Relaxed crystal structures

EuIrGa3 (Pm-3m), relaxed in r2SCAN:
{"group": "Pm-3m", "cell": {"a": 6.471}, "sites": [["Eu", "3c", 0, 0.5, 0.5], ["Ir", "3d", 0.5, 0, 0], ["Ga", "1b", 0.5, 0.5, 0.5], ["Ga", "8g", 0.2094, 0.2094, 0.2094]]}

GdNiGa5 (P4/mmm), relaxed in r2SCAN:
{"group": "P4/mmm", "cell": {"a": 4.237, "c": 6.762}, "sites": [["Gd", "1a", 0, 0, 0], ["Ni", "1b", 0, 0, 0.5], ["Ga", "1c", 0.5, 0.5, 0], ["Ga", "4i", 0, 0.5, 0.3097]]}

YMn2Ga5 (I4/mmm), relaxed in r2SCAN:
{"group": "I4/mmm", "cell": {"a": 4.089, "c": 15.967}, "sites": [["Y", "2a", 0, 0, 0], ["Mn", "4e", 0, 0, 0.2418], ["Ga", "2b", 0, 0, 0.5], ["Ga", "8g", 0, 0.5, 0.141]]}
